Relaxed structures from a DFT study of an adlayer of SiH3 on Mo(111)

They can include metastable forms and reference structures, such as a clean host or a free molecule. Learned potentials proposed many of the starting structures, and made any amorphous part.

A slab (H3Mo84Si), relaxed in rev-vdW-DF2 with the first 42 atoms held:
88
Lattice="11.7814 0 0 -5.8907 10.203 0 0 0 27.5" pbc="T T F"
Mo 9.257 0.486 6
Mo 1.683 1.943 6
Mo 5.891 3.401 6
Mo -1.683 4.859 6
Mo 2.525 6.316 6
Mo 6.732 7.774 6
Mo -0.841 9.231 6
Mo 6.732 0.972 6.909
Mo -0.841 2.429 6.909
Mo 3.366 3.887 6.909
Mo 7.574 5.344 6.909
Mo 0 6.802 6.909
Mo 4.208 8.26 6.909
Mo -3.366 9.717 6.909
Mo 0 0 7.818
Mo 4.208 1.458 7.818
Mo 8.415 2.915 7.818
Mo 0.842 4.373 7.818
Mo 5.049 5.83 7.818
Mo -2.525 7.288 7.818
Mo 1.683 8.745 7.818
Mo 9.257 0.486 8.727
Mo 1.683 1.943 8.727
Mo 5.891 3.401 8.727
Mo -1.683 4.859 8.727
Mo 2.525 6.316 8.727
Mo 6.732 7.774 8.727
Mo -0.841 9.231 8.727
Mo 6.732 0.972 9.636
Mo -0.841 2.429 9.636
Mo 3.366 3.887 9.636
Mo 7.574 5.344 9.636
Mo 0 6.802 9.636
Mo 4.208 8.26 9.636
Mo -3.366 9.717 9.636
Mo 0 0 10.545
Mo 4.208 1.458 10.545
Mo 8.415 2.915 10.545
Mo 0.842 4.373 10.545
Mo 5.049 5.83 10.545
Mo -2.525 7.288 10.545
Mo 1.683 8.745 10.545
Mo -0.842 9.232 11.443
Mo 9.26 0.487 11.467
Mo 1.682 1.946 11.469
Mo 5.894 3.405 11.468
Mo -1.682 4.857 11.468
Mo 2.527 6.312 11.471
Mo 6.726 7.775 11.468
Mo 6.734 0.97 12.398
Mo -0.843 2.426 12.405
Mo 3.361 3.885 12.403
Mo 7.571 5.337 12.402
Mo 0 6.795 12.399
Mo 4.21 8.258 12.402
Mo -3.372 9.714 12.398
Mo 4.203 1.457 13.272
Mo 8.404 2.911 13.297
Mo 0.837 4.38 13.299
Mo 5.045 5.828 13.3
Mo -2.53 7.287 13.269
Mo 1.68 8.743 13.272
Mo -5.889 10.2 13.3
Mo -0.844 9.228 14.136
Mo 9.259 0.467 14.284
Mo 1.69 1.956 14.287
Mo 5.861 3.39 14.287
Mo -1.707 4.861 14.284
Mo 2.526 6.338 14.29
Mo 6.744 7.754 14.287
Mo 6.745 0.985 15.036
Mo -0.848 2.428 15.023
Mo 3.357 3.887 15.032
Mo 7.568 5.339 15.032
Mo -0.001 6.776 15.039
Mo 4.204 8.257 15.032
Mo -3.396 9.72 15.039
Mo 4.202 1.429 15.814
Mo 8.404 2.911 15.754
Mo 0.826 4.376 15.755
Mo 5.043 5.826 15.75
Mo -2.519 7.304 15.819
Mo 1.654 8.755 15.818
Mo 5.883 10.201 15.756
Si -0.854 9.225 16.59
H 4.576 0.353 17.416
H -1.772 8.16 17.422
H 0.532 8.964 17.416

A slab (H3Mo84Si), relaxed in rev-vdW-DF2 with the first 42 atoms held:
88
Lattice="11.7814 0 0 -5.8907 10.203 0 0 0 27.5" pbc="T T F"
Mo 9.257 0.486 6
Mo 1.683 1.943 6
Mo 5.891 3.401 6
Mo -1.683 4.859 6
Mo 2.525 6.316 6
Mo 6.732 7.774 6
Mo -0.841 9.231 6
Mo 6.732 0.972 6.909
Mo -0.841 2.429 6.909
Mo 3.366 3.887 6.909
Mo 7.574 5.344 6.909
Mo 0 6.802 6.909
Mo 4.208 8.26 6.909
Mo -3.366 9.717 6.909
Mo 0 0 7.818
Mo 4.208 1.458 7.818
Mo 8.415 2.915 7.818
Mo 0.842 4.373 7.818
Mo 5.049 5.83 7.818
Mo -2.525 7.288 7.818
Mo 1.683 8.745 7.818
Mo 9.257 0.486 8.727
Mo 1.683 1.943 8.727
Mo 5.891 3.401 8.727
Mo -1.683 4.859 8.727
Mo 2.525 6.316 8.727
Mo 6.732 7.774 8.727
Mo -0.841 9.231 8.727
Mo 6.732 0.972 9.636
Mo -0.841 2.429 9.636
Mo 3.366 3.887 9.636
Mo 7.574 5.344 9.636
Mo 0 6.802 9.636
Mo 4.208 8.26 9.636
Mo -3.366 9.717 9.636
Mo 0 0 10.545
Mo 4.208 1.458 10.545
Mo 8.415 2.915 10.545
Mo 0.842 4.373 10.545
Mo 5.049 5.83 10.545
Mo -2.525 7.288 10.545
Mo 1.683 8.745 10.545
Mo 9.259 0.486 11.468
Mo 1.682 1.943 11.467
Mo 5.888 3.403 11.468
Mo -1.685 4.857 11.467
Mo 2.526 6.317 11.463
Mo 6.734 7.775 11.465
Mo -0.84 9.234 11.466
Mo 0.001 6.801 12.33
Mo 6.73 0.968 12.4
Mo -0.837 2.428 12.396
Mo 3.358 3.88 12.403
Mo 7.573 5.346 12.396
Mo 4.205 8.255 12.398
Mo -3.37 9.704 12.403
Mo 11.778 0.001 13.296
Mo 4.196 1.459 13.297
Mo 8.409 2.912 13.293
Mo 0.831 4.389 13.293
Mo 5.048 5.823 13.297
Mo -2.509 7.284 13.293
Mo 1.674 8.739 13.294
Mo -1.69 4.857 14.218
Mo 9.245 0.476 14.287
Mo 1.674 1.956 14.283
Mo 5.883 3.4 14.287
Mo 2.526 6.295 14.254
Mo 6.737 7.773 14.281
Mo -0.869 9.232 14.259
Mo 6.718 0.958 15.024
Mo -0.845 2.439 15.028
Mo 3.342 3.883 15.039
Mo 7.583 5.347 15.031
Mo 0.015 6.821 15.013
Mo 4.194 8.246 15.018
Mo -3.377 9.7 15.034
Mo 4.194 1.459 15.747
Mo 8.399 2.893 15.74
Mo 5.041 5.831 15.746
Mo 5.882 10.193 15.744
Mo 0.794 4.327 15.835
Mo -2.579 7.242 15.835
Mo 1.682 8.748 15.759
Si -0.542 6.196 17.334
H -0.293 4.612 17.491
H -2.147 6.207 17.49
H -0.142 6.661 18.704

A slab (H6Mo84Si2), relaxed in rev-vdW-DF2 with the first 42 atoms held:
92
Lattice="11.7814 0 0 -5.8907 10.203 0 0 0 27.5" pbc="T T F"
Mo 9.257 0.486 6
Mo 1.683 1.943 6
Mo 5.891 3.401 6
Mo -1.683 4.859 6
Mo 2.525 6.316 6
Mo 6.732 7.774 6
Mo -0.841 9.231 6
Mo 6.732 0.972 6.909
Mo -0.841 2.429 6.909
Mo 3.366 3.887 6.909
Mo 7.574 5.344 6.909
Mo 0 6.802 6.909
Mo 4.208 8.26 6.909
Mo -3.366 9.717 6.909
Mo 0 0 7.818
Mo 4.208 1.458 7.818
Mo 8.415 2.915 7.818
Mo 0.842 4.373 7.818
Mo 5.049 5.83 7.818
Mo -2.525 7.288 7.818
Mo 1.683 8.745 7.818
Mo 9.257 0.486 8.727
Mo 1.683 1.943 8.727
Mo 5.891 3.401 8.727
Mo -1.683 4.859 8.727
Mo 2.525 6.316 8.727
Mo 6.732 7.774 8.727
Mo -0.841 9.231 8.727
Mo 6.732 0.972 9.636
Mo -0.841 2.429 9.636
Mo 3.366 3.887 9.636
Mo 7.574 5.344 9.636
Mo 0 6.802 9.636
Mo 4.208 8.26 9.636
Mo -3.366 9.717 9.636
Mo 0 0 10.545
Mo 4.208 1.458 10.545
Mo 8.415 2.915 10.545
Mo 0.842 4.373 10.545
Mo 5.049 5.83 10.545
Mo -2.525 7.288 10.545
Mo 1.683 8.745 10.545
Mo -1.684 4.855 11.448
Mo 6.731 7.774 11.447
Mo 9.255 0.487 11.471
Mo 1.688 1.942 11.472
Mo 5.886 3.4 11.471
Mo 2.522 6.318 11.469
Mo -0.837 9.233 11.473
Mo 6.727 0.964 12.403
Mo -0.847 2.427 12.397
Mo 3.37 3.88 12.399
Mo 7.571 5.338 12.389
Mo 0.007 6.799 12.399
Mo 4.202 8.256 12.398
Mo -3.37 9.718 12.402
Mo 11.773 0.009 13.283
Mo 4.199 1.451 13.311
Mo 8.407 2.921 13.285
Mo 0.844 4.369 13.284
Mo 5.053 5.827 13.286
Mo -2.53 7.282 13.261
Mo 1.678 8.739 13.311
Mo -1.672 4.873 14.132
Mo 6.737 7.788 14.133
Mo 9.243 0.5 14.269
Mo 1.665 1.954 14.267
Mo 5.887 3.391 14.274
Mo 2.543 6.281 14.265
Mo -0.868 9.195 14.267
Mo 6.72 0.966 15.028
Mo -0.848 2.413 15.043
Mo 3.37 3.878 15.038
Mo 0.021 6.814 15.043
Mo 4.173 8.262 15.041
Mo -3.358 9.737 15.045
Mo 7.554 5.329 15.072
Mo 4.198 1.451 15.767
Mo 8.417 2.936 15.839
Mo 0.826 4.38 15.827
Mo 5.052 5.846 15.838
Mo 1.678 8.742 15.772
Mo 5.867 10.189 15.822
Mo -2.588 7.222 15.927
Si -1.677 4.835 16.587
Si 6.698 7.779 16.588
H 9.176 3.792 17.438
H -0.293 4.584 17.421
H -2.05 6.199 17.439
H 5.792 6.716 17.439
H -3.679 7.602 17.439
H 6.243 9.108 17.417

A slab (H6Mo84Si2), relaxed in rev-vdW-DF2 with the first 42 atoms held:
92
Lattice="11.7814 0 0 -5.8907 10.203 0 0 0 27.5" pbc="T T F"
Mo 9.257 0.486 6
Mo 1.683 1.943 6
Mo 5.891 3.401 6
Mo -1.683 4.859 6
Mo 2.525 6.316 6
Mo 6.732 7.774 6
Mo -0.841 9.231 6
Mo 6.732 0.972 6.909
Mo -0.841 2.429 6.909
Mo 3.366 3.887 6.909
Mo 7.574 5.344 6.909
Mo 0 6.802 6.909
Mo 4.208 8.26 6.909
Mo -3.366 9.717 6.909
Mo 0 0 7.818
Mo 4.208 1.458 7.818
Mo 8.415 2.915 7.818
Mo 0.842 4.373 7.818
Mo 5.049 5.83 7.818
Mo -2.525 7.288 7.818
Mo 1.683 8.745 7.818
Mo 9.257 0.486 8.727
Mo 1.683 1.943 8.727
Mo 5.891 3.401 8.727
Mo -1.683 4.859 8.727
Mo 2.525 6.316 8.727
Mo 6.732 7.774 8.727
Mo -0.841 9.231 8.727
Mo 6.732 0.972 9.636
Mo -0.841 2.429 9.636
Mo 3.366 3.887 9.636
Mo 7.574 5.344 9.636
Mo 0 6.802 9.636
Mo 4.208 8.26 9.636
Mo -3.366 9.717 9.636
Mo 0 0 10.545
Mo 4.208 1.458 10.545
Mo 8.415 2.915 10.545
Mo 0.842 4.373 10.545
Mo 5.049 5.83 10.545
Mo -2.525 7.288 10.545
Mo 1.683 8.745 10.545
Mo 9.257 0.486 11.447
Mo 1.685 1.944 11.467
Mo 5.887 3.402 11.472
Mo -1.684 4.86 11.469
Mo 2.528 6.317 11.469
Mo 6.732 7.771 11.471
Mo -0.847 9.233 11.471
Mo -0.005 6.794 12.328
Mo 6.734 0.966 12.402
Mo -0.832 2.426 12.398
Mo 3.361 3.883 12.395
Mo 7.568 5.346 12.399
Mo 4.203 8.258 12.39
Mo -3.36 9.713 12.398
Mo 4.211 1.462 13.31
Mo 8.412 2.91 13.281
Mo 0.826 4.383 13.297
Mo 5.044 5.84 13.308
Mo -2.525 7.285 13.308
Mo 1.664 8.725 13.283
Mo 5.887 10.197 13.282
Mo 9.242 0.478 14.131
Mo -1.702 4.829 14.241
Mo 2.504 6.311 14.21
Mo -0.807 9.229 14.242
Mo 1.678 1.935 14.264
Mo 5.9 3.413 14.274
Mo 6.733 7.801 14.278
Mo -0.812 2.445 15.049
Mo 3.344 3.89 15.032
Mo 7.574 5.351 15.031
Mo -0.047 6.797 15.009
Mo -3.354 9.711 15.029
Mo 6.706 0.965 15.058
Mo 4.189 8.236 15.057
Mo 11.763 0.021 15.827
Mo 4.2 1.454 15.761
Mo 8.411 2.898 15.818
Mo 0.901 4.34 15.847
Mo 5.046 5.837 15.757
Mo -2.538 7.284 15.772
Mo 1.776 8.734 15.957
Si 9.268 0.507 16.586
Si 0.736 6.629 17.327
H 10.644 0.239 17.424
H 8.794 1.83 17.417
H 1.528 5.229 17.499
H 2.021 7.609 17.508
H 2.434 9.678 17.462
H 0.157 6.743 18.707

A slab (H9Mo84Si3), relaxed in rev-vdW-DF2 with the first 42 atoms held:
96
Lattice="11.7814 0 0 -5.8907 10.203 0 0 0 27.5" pbc="T T F"
Mo 9.257 0.486 6
Mo 1.683 1.943 6
Mo 5.891 3.401 6
Mo -1.683 4.859 6
Mo 2.525 6.316 6
Mo 6.732 7.774 6
Mo -0.841 9.231 6
Mo 6.732 0.972 6.909
Mo -0.841 2.429 6.909
Mo 3.366 3.887 6.909
Mo 7.574 5.344 6.909
Mo 0 6.802 6.909
Mo 4.208 8.26 6.909
Mo -3.366 9.717 6.909
Mo 0 0 7.818
Mo 4.208 1.458 7.818
Mo 8.415 2.915 7.818
Mo 0.842 4.373 7.818
Mo 5.049 5.83 7.818
Mo -2.525 7.288 7.818
Mo 1.683 8.745 7.818
Mo 9.257 0.486 8.727
Mo 1.683 1.943 8.727
Mo 5.891 3.401 8.727
Mo -1.683 4.859 8.727
Mo 2.525 6.316 8.727
Mo 6.732 7.774 8.727
Mo -0.841 9.231 8.727
Mo 6.732 0.972 9.636
Mo -0.841 2.429 9.636
Mo 3.366 3.887 9.636
Mo 7.574 5.344 9.636
Mo 0 6.802 9.636
Mo 4.208 8.26 9.636
Mo -3.366 9.717 9.636
Mo 0 0 10.545
Mo 4.208 1.458 10.545
Mo 8.415 2.915 10.545
Mo 0.842 4.373 10.545
Mo 5.049 5.83 10.545
Mo -2.525 7.288 10.545
Mo 1.683 8.745 10.545
Mo 1.685 1.941 11.449
Mo 6.73 7.775 11.449
Mo 9.252 0.488 11.476
Mo 5.89 3.4 11.471
Mo -1.685 4.857 11.453
Mo 2.524 6.319 11.475
Mo -0.835 9.229 11.476
Mo 6.736 0.964 12.401
Mo -0.847 2.43 12.391
Mo 3.375 3.875 12.396
Mo 7.571 5.34 12.392
Mo 0.002 6.805 12.403
Mo 4.2 8.248 12.403
Mo -3.369 9.715 12.392
Mo 11.771 0.009 13.271
Mo 4.207 1.446 13.295
Mo 8.417 2.921 13.3
Mo 0.84 4.371 13.268
Mo 5.046 5.817 13.295
Mo -2.535 7.296 13.273
Mo 1.681 8.741 13.322
Mo 1.675 1.953 14.124
Mo -1.666 4.89 14.131
Mo 6.718 7.784 14.129
Mo 2.517 6.268 14.245
Mo 9.274 0.487 14.261
Mo 5.896 3.372 14.258
Mo -0.866 9.218 14.258
Mo 6.737 0.962 15.032
Mo 3.387 3.884 15.046
Mo 0.019 6.828 15.047
Mo 4.163 8.253 15.043
Mo -0.864 2.432 15.071
Mo 7.555 5.326 15.076
Mo -3.363 9.721 15.069
Mo 4.19 1.456 15.847
Mo 5.057 5.821 15.841
Mo 1.681 8.741 15.784
Mo 8.42 2.936 15.86
Mo 0.79 4.315 15.931
Mo -2.597 7.234 15.935
Mo -5.835 10.199 15.931
Si 1.7 1.936 16.582
Si -1.692 4.851 16.591
Si 6.693 7.761 16.585
H 0.691 0.964 17.447
H 3.068 1.677 17.44
H 1.324 3.294 17.436
H -0.285 4.702 17.444
H -2.064 6.209 17.446
H 5.788 6.707 17.438
H -3.692 7.598 17.447
H 6.16 9.058 17.442
H 9.173 3.809 17.459

A slab (H9Mo84Si3), relaxed in rev-vdW-DF2 with the first 42 atoms held:
96
Lattice="11.7814 0 0 -5.8907 10.203 0 0 0 27.5" pbc="T T F"
Mo 9.257 0.486 6
Mo 1.683 1.943 6
Mo 5.891 3.401 6
Mo -1.683 4.859 6
Mo 2.525 6.316 6
Mo 6.732 7.774 6
Mo -0.841 9.231 6
Mo 6.732 0.972 6.909
Mo -0.841 2.429 6.909
Mo 3.366 3.887 6.909
Mo 7.574 5.344 6.909
Mo 0 6.802 6.909
Mo 4.208 8.26 6.909
Mo -3.366 9.717 6.909
Mo 0 0 7.818
Mo 4.208 1.458 7.818
Mo 8.415 2.915 7.818
Mo 0.842 4.373 7.818
Mo 5.049 5.83 7.818
Mo -2.525 7.288 7.818
Mo 1.683 8.745 7.818
Mo 9.257 0.486 8.727
Mo 1.683 1.943 8.727
Mo 5.891 3.401 8.727
Mo -1.683 4.859 8.727
Mo 2.525 6.316 8.727
Mo 6.732 7.774 8.727
Mo -0.841 9.231 8.727
Mo 6.732 0.972 9.636
Mo -0.841 2.429 9.636
Mo 3.366 3.887 9.636
Mo 7.574 5.344 9.636
Mo 0 6.802 9.636
Mo 4.208 8.26 9.636
Mo -3.366 9.717 9.636
Mo 0 0 10.545
Mo 4.208 1.458 10.545
Mo 8.415 2.915 10.545
Mo 0.842 4.373 10.545
Mo 5.049 5.83 10.545
Mo -2.525 7.288 10.545
Mo 1.683 8.745 10.545
Mo 6.727 7.775 11.449
Mo 9.259 0.49 11.477
Mo 1.685 1.946 11.451
Mo 5.895 3.398 11.474
Mo -1.685 4.859 11.478
Mo 2.524 6.317 11.473
Mo -0.841 9.229 11.452
Mo 6.74 0.968 12.401
Mo -0.848 2.434 12.402
Mo 3.359 3.881 12.396
Mo 7.569 5.337 12.403
Mo 0.002 6.808 12.399
Mo 4.212 8.253 12.395
Mo -3.367 9.713 12.378
Mo 0.009 0 13.28
Mo 4.199 1.445 13.277
Mo 8.411 2.915 13.322
Mo 0.83 4.383 13.293
Mo 5.039 5.814 13.292
Mo -2.533 7.295 13.279
Mo 1.697 8.746 13.295
Mo 1.669 1.952 14.133
Mo 6.724 7.756 14.132
Mo -0.827 9.235 14.134
Mo 5.85 3.37 14.249
Mo 2.522 6.313 14.24
Mo 9.296 0.468 14.252
Mo -1.695 4.904 14.256
Mo 6.76 0.987 15.044
Mo -0.882 2.447 15.046
Mo 3.362 3.895 15.044
Mo 7.568 5.307 15.044
Mo 0.004 6.797 15.044
Mo 4.192 8.251 15.044
Mo -3.369 9.714 15.121
Mo 8.402 2.916 15.791
Mo 0.824 4.375 15.83
Mo 5.038 5.819 15.834
Mo 1.687 8.755 15.836
Mo 4.145 1.395 15.954
Mo -2.561 7.37 15.959
Mo -5.821 10.187 15.951
Si 1.655 1.979 16.588
Si 6.695 7.737 16.587
Si -0.805 9.226 16.59
H 1.19 3.299 17.423
H 5.787 6.675 17.427
H 0.57 8.972 17.428
H 4.698 0.371 17.462
H 0.688 0.969 17.463
H 3.045 1.783 17.459
H -3.725 7.41 17.463
H -1.674 8.128 17.465
H 6.174 9.038 17.457

A slab (H9Mo84Si3), relaxed in rev-vdW-DF2 with the first 42 atoms held:
96
Lattice="11.7814 0 0 -5.8907 10.203 0 0 0 27.5" pbc="T T F"
Mo 9.257 0.486 6
Mo 1.683 1.943 6
Mo 5.891 3.401 6
Mo -1.683 4.859 6
Mo 2.525 6.316 6
Mo 6.732 7.774 6
Mo -0.841 9.231 6
Mo 6.732 0.972 6.909
Mo -0.841 2.429 6.909
Mo 3.366 3.887 6.909
Mo 7.574 5.344 6.909
Mo 0 6.802 6.909
Mo 4.208 8.26 6.909
Mo -3.366 9.717 6.909
Mo 0 0 7.818
Mo 4.208 1.458 7.818
Mo 8.415 2.915 7.818
Mo 0.842 4.373 7.818
Mo 5.049 5.83 7.818
Mo -2.525 7.288 7.818
Mo 1.683 8.745 7.818
Mo 9.257 0.486 8.727
Mo 1.683 1.943 8.727
Mo 5.891 3.401 8.727
Mo -1.683 4.859 8.727
Mo 2.525 6.316 8.727
Mo 6.732 7.774 8.727
Mo -0.841 9.231 8.727
Mo 6.732 0.972 9.636
Mo -0.841 2.429 9.636
Mo 3.366 3.887 9.636
Mo 7.574 5.344 9.636
Mo 0 6.802 9.636
Mo 4.208 8.26 9.636
Mo -3.366 9.717 9.636
Mo 0 0 10.545
Mo 4.208 1.458 10.545
Mo 8.415 2.915 10.545
Mo 0.842 4.373 10.545
Mo 5.049 5.83 10.545
Mo -2.525 7.288 10.545
Mo 1.683 8.745 10.545
Mo 9.259 0.486 11.468
Mo 1.686 1.944 11.475
Mo 5.889 3.401 11.472
Mo -1.684 4.858 11.454
Mo 2.524 6.315 11.474
Mo 6.73 7.776 11.453
Mo -0.839 9.231 11.452
Mo 6.729 0.963 12.397
Mo -0.846 2.433 12.4
Mo 3.365 3.885 12.395
Mo 7.567 5.333 12.399
Mo 0.013 6.798 12.4
Mo 4.211 8.258 12.397
Mo -3.373 9.723 12.398
Mo -0.005 0.01 13.294
Mo 4.201 1.454 13.295
Mo 8.403 2.908 13.293
Mo 0.841 4.373 13.297
Mo 5.049 5.827 13.296
Mo -2.528 7.285 13.254
Mo 1.689 8.742 13.294
Mo -1.698 4.885 14.141
Mo 6.761 7.769 14.139
Mo -0.863 9.203 14.137
Mo 9.252 0.485 14.254
Mo 1.677 1.965 14.259
Mo 5.867 3.384 14.252
Mo 2.543 6.306 14.256
Mo 6.737 0.979 15.042
Mo -0.847 2.417 15.043
Mo 3.361 3.885 15.041
Mo 4.19 8.261 15.043
Mo 7.536 5.306 15.06
Mo 0.043 6.79 15.059
Mo -3.388 9.759 15.062
Mo 4.199 1.44 15.843
Mo 8.412 2.919 15.845
Mo 0.822 4.383 15.847
Mo 5.049 5.838 15.847
Mo 1.668 8.755 15.845
Mo 5.874 10.195 15.843
Mo -2.534 7.29 16.047
Si -1.681 4.827 16.592
Si 6.689 7.778 16.59
Si -0.832 9.254 16.588
H 4.572 0.355 17.441
H 9.159 3.802 17.44
H -0.306 4.602 17.444
H 5.805 6.703 17.444
H 0.532 8.961 17.436
H 6.265 9.105 17.437
H -2.131 6.153 17.471
H -3.718 7.507 17.47
H -1.748 8.199 17.472

A slab (H12Mo84Si4), relaxed in rev-vdW-DF2 with the first 42 atoms held:
100
Lattice="11.7814 0 0 -5.8907 10.203 0 0 0 27.5" pbc="T T F"
Mo 9.257 0.486 6
Mo 1.683 1.943 6
Mo 5.891 3.401 6
Mo -1.683 4.859 6
Mo 2.525 6.316 6
Mo 6.732 7.774 6
Mo -0.841 9.231 6
Mo 6.732 0.972 6.909
Mo -0.841 2.429 6.909
Mo 3.366 3.887 6.909
Mo 7.574 5.344 6.909
Mo 0 6.802 6.909
Mo 4.208 8.26 6.909
Mo -3.366 9.717 6.909
Mo 0 0 7.818
Mo 4.208 1.458 7.818
Mo 8.415 2.915 7.818
Mo 0.842 4.373 7.818
Mo 5.049 5.83 7.818
Mo -2.525 7.288 7.818
Mo 1.683 8.745 7.818
Mo 9.257 0.486 8.727
Mo 1.683 1.943 8.727
Mo 5.891 3.401 8.727
Mo -1.683 4.859 8.727
Mo 2.525 6.316 8.727
Mo 6.732 7.774 8.727
Mo -0.841 9.231 8.727
Mo 6.732 0.972 9.636
Mo -0.841 2.429 9.636
Mo 3.366 3.887 9.636
Mo 7.574 5.344 9.636
Mo 0 6.802 9.636
Mo 4.208 8.26 9.636
Mo -3.366 9.717 9.636
Mo 0 0 10.545
Mo 4.208 1.458 10.545
Mo 8.415 2.915 10.545
Mo 0.842 4.373 10.545
Mo 5.049 5.83 10.545
Mo -2.525 7.288 10.545
Mo 1.683 8.745 10.545
Mo 9.258 0.487 11.448
Mo 1.688 1.945 11.479
Mo 5.89 3.404 11.477
Mo -1.681 4.858 11.455
Mo 2.525 6.313 11.476
Mo 6.73 7.774 11.457
Mo -0.841 9.232 11.454
Mo 6.727 0.96 12.393
Mo -0.846 2.434 12.395
Mo 3.366 3.886 12.397
Mo 7.561 5.341 12.4
Mo 0.011 6.79 12.401
Mo 4.216 8.259 12.396
Mo -3.364 9.726 12.398
Mo 0.002 0.013 13.281
Mo 4.212 1.456 13.304
Mo 8.398 2.911 13.278
Mo 0.837 4.364 13.306
Mo 5.044 5.833 13.306
Mo -2.525 7.284 13.256
Mo 1.692 8.732 13.279
Mo 9.253 0.484 14.126
Mo -1.718 4.882 14.134
Mo 6.771 7.789 14.136
Mo -0.85 9.188 14.132
Mo 1.673 1.944 14.253
Mo 5.891 3.388 14.251
Mo 2.524 6.321 14.253
Mo 3.361 3.885 15.029
Mo 6.713 0.971 15.072
Mo -0.836 2.442 15.072
Mo 7.524 5.324 15.058
Mo 0.036 6.77 15.059
Mo 4.211 8.242 15.072
Mo -3.365 9.762 15.061
Mo 4.207 1.443 15.863
Mo 8.462 2.902 15.934
Mo 0.822 4.371 15.867
Mo 5.048 5.841 15.865
Mo 1.661 8.799 15.935
Mo 5.846 10.164 15.935
Mo -2.53 7.288 16.048
Si 9.25 0.487 16.584
Si -1.673 4.843 16.589
Si 6.706 7.767 16.59
Si -0.842 9.251 16.587
H 10.635 0.319 17.45
H 9.082 3.889 17.45
H 0.499 8.845 17.449
H 2.525 9.575 17.45
H 4.569 0.346 17.457
H 8.711 1.771 17.451
H -0.311 4.609 17.461
H -2.117 6.167 17.47
H 5.816 6.707 17.459
H -3.706 7.491 17.471
H -1.761 8.199 17.47
H 6.385 9.129 17.451

A slab (H12Mo84Si4), relaxed in rev-vdW-DF2 with the first 42 atoms held:
100
Lattice="11.7814 0 0 -5.8907 10.203 0 0 0 27.5" pbc="T T F"
Mo 9.257 0.486 6
Mo 1.683 1.943 6
Mo 5.891 3.401 6
Mo -1.683 4.859 6
Mo 2.525 6.316 6
Mo 6.732 7.774 6
Mo -0.841 9.231 6
Mo 6.732 0.972 6.909
Mo -0.841 2.429 6.909
Mo 3.366 3.887 6.909
Mo 7.574 5.344 6.909
Mo 0 6.802 6.909
Mo 4.208 8.26 6.909
Mo -3.366 9.717 6.909
Mo 0 0 7.818
Mo 4.208 1.458 7.818
Mo 8.415 2.915 7.818
Mo 0.842 4.373 7.818
Mo 5.049 5.83 7.818
Mo -2.525 7.288 7.818
Mo 1.683 8.745 7.818
Mo 9.257 0.486 8.727
Mo 1.683 1.943 8.727
Mo 5.891 3.401 8.727
Mo -1.683 4.859 8.727
Mo 2.525 6.316 8.727
Mo 6.732 7.774 8.727
Mo -0.841 9.231 8.727
Mo 6.732 0.972 9.636
Mo -0.841 2.429 9.636
Mo 3.366 3.887 9.636
Mo 7.574 5.344 9.636
Mo 0 6.802 9.636
Mo 4.208 8.26 9.636
Mo -3.366 9.717 9.636
Mo 0 0 10.545
Mo 4.208 1.458 10.545
Mo 8.415 2.915 10.545
Mo 0.842 4.373 10.545
Mo 5.049 5.83 10.545
Mo -2.525 7.288 10.545
Mo 1.683 8.745 10.545
Mo 9.262 0.481 11.479
Mo 1.678 1.945 11.482
Mo 5.89 3.401 11.45
Mo -1.683 4.859 11.45
Mo 2.524 6.317 11.455
Mo 6.737 7.778 11.482
Mo -0.84 9.233 11.454
Mo 6.722 0.966 12.392
Mo -0.835 2.421 12.408
Mo 3.371 3.896 12.392
Mo 7.582 5.332 12.389
Mo -0.001 6.799 12.383
Mo 4.213 8.265 12.407
Mo -3.378 9.714 12.406
Mo 4.191 1.466 13.275
Mo 8.412 2.892 13.276
Mo 0.85 4.381 13.291
Mo 5.066 5.835 13.278
Mo -2.524 7.272 13.288
Mo 1.667 8.747 13.288
Mo 5.887 10.202 13.33
Mo 5.891 3.397 14.118
Mo -1.681 4.827 14.13
Mo 2.546 6.338 14.131
Mo -0.875 9.237 14.129
Mo 9.212 0.484 14.244
Mo 1.698 1.977 14.248
Mo 6.751 7.736 14.245
Mo -0.824 2.385 15.044
Mo 4.231 8.296 15.043
Mo -3.419 9.721 15.042
Mo 6.713 0.961 15.067
Mo 3.361 3.903 15.066
Mo 7.585 5.332 15.068
Mo -0.003 6.799 15.129
Mo 5.884 10.201 15.802
Mo 4.25 1.462 15.932
Mo 8.378 2.954 15.936
Mo 5.027 5.784 15.935
Mo 0.827 4.457 15.963
Mo -2.456 7.252 15.958
Mo 1.607 8.695 15.961
Si 5.885 3.398 16.576
Si -1.692 4.819 16.588
Si 2.557 6.334 16.59
Si -0.883 9.251 16.588
H 4.448 0.333 17.445
H 4.885 2.421 17.443
H 7.23 3.022 17.446
H 9.263 3.685 17.447
H 5.534 4.749 17.445
H 3.951 6.184 17.448
H -0.336 4.499 17.47
H 1.702 5.231 17.471
H -2.216 6.112 17.468
H 2.163 7.672 17.469
H -1.845 8.243 17.468
H 0.502 9.062 17.469
